Relaxed structures: Cu3Sn with Pd on 6 of 30 Cu sites and Ga on 2 of 10 Sn sites

The cell and atoms relaxed within their starting symmetry. The learned potential PET-MAD chose the sites of any additives.

The crystal (Cu24Ga2Pd6Sn8), relaxed in r2SCAN:
{"group": "Pm", "cell": {"a": 5.483, "b": 4.359, "c": 23.724, "beta": 96.25}, "sites": [["Cu", "1a", 0.0194, 0, 0.5662], ["Cu", "1a", 0.0483, 0, 0.0635], ["Cu", "1a", 0.1228, 0, 0.2569], ["Cu", "1a", 0.2265, 0, 0.4617], ["Cu", "1a", 0.2391, 0, 0.9733], ["Cu", "1a", 0.3304, 0, 0.1574], ["Cu", "1a", 0.3315, 0, 0.6612], ["Cu", "1a", 0.4413, 0, 0.8684], ["Cu", "1a", 0.5304, 0, 0.5685], ["Cu", "1a", 0.6406, 0, 0.7751], ["Cu", "1a", 0.7555, 0, 0.9751], ["Cu", "1a", 0.9215, 0, 0.3624], ["Cu", "1b", 0.1785, 0.5, 0.8389], ["Cu", "1b", 0.2703, 0.5, 0.0384], ["Cu", "1b", 0.4545, 0.5, 0.4303], ["Cu", "1b", 0.5563, 0.5, 0.6306], ["Cu", "1b", 0.563, 0.5, 0.1286], ["Cu", "1b", 0.6673, 0.5, 0.3322], ["Cu", "1b", 0.6689, 0.5, 0.8365], ["Cu", "1b", 0.7567, 0.5, 0.5379], ["Cu", "1b", 0.786, 0.5, 0.0393], ["Cu", "1b", 0.8656, 0.5, 0.7441], ["Cu", "1b", 0.8675, 0.5, 0.2248], ["Cu", "1b", 0.9841, 0.5, 0.9472], ["Ga", "1a", 0.5397, 0, 0.0658], ["Ga", "1b", 0.0734, 0.5, 0.1314], ["Pd", "1a", 0.1395, 0, 0.7694], ["Pd", "1a", 0.4246, 0, 0.3621], ["Pd", "1a", 0.8388, 0, 0.1582], ["Pd", "1b", 0.057, 0.5, 0.6354], ["Pd", "1b", 0.362, 0.5, 0.2261], ["Pd", "1b", 0.9556, 0.5, 0.431], ["Sn", "1a", 0.6321, 0, 0.2596], ["Sn", "1a", 0.72, 0, 0.4659], ["Sn", "1a", 0.8213, 0, 0.6704], ["Sn", "1a", 0.9414, 0, 0.8722], ["Sn", "1b", 0.1551, 0.5, 0.3281], ["Sn", "1b", 0.2572, 0.5, 0.5328], ["Sn", "1b", 0.3752, 0.5, 0.7346], ["Sn", "1b", 0.481, 0.5, 0.9387]]}
